Relaxed crystal structures

ScTiGa2 (Fm-3m), relaxed in r2SCAN:
{"group": "Fm-3m", "cell": {"a": 6.514}, "sites": [["Sc", "4a", 0, 0, 0], ["Ga", "8c", 0.25, 0.25, 0.25], ["Ti", "4b", 0.5, 0.5, 0.5]]}

Sc2BeGa (Fm-3m), relaxed in r2SCAN:
{"group": "Fm-3m", "cell": {"a": 6.513}, "sites": [["Be", "4a", 0, 0, 0], ["Sc", "8c", 0.25, 0.25, 0.25], ["Ga", "4b", 0.5, 0.5, 0.5]]}
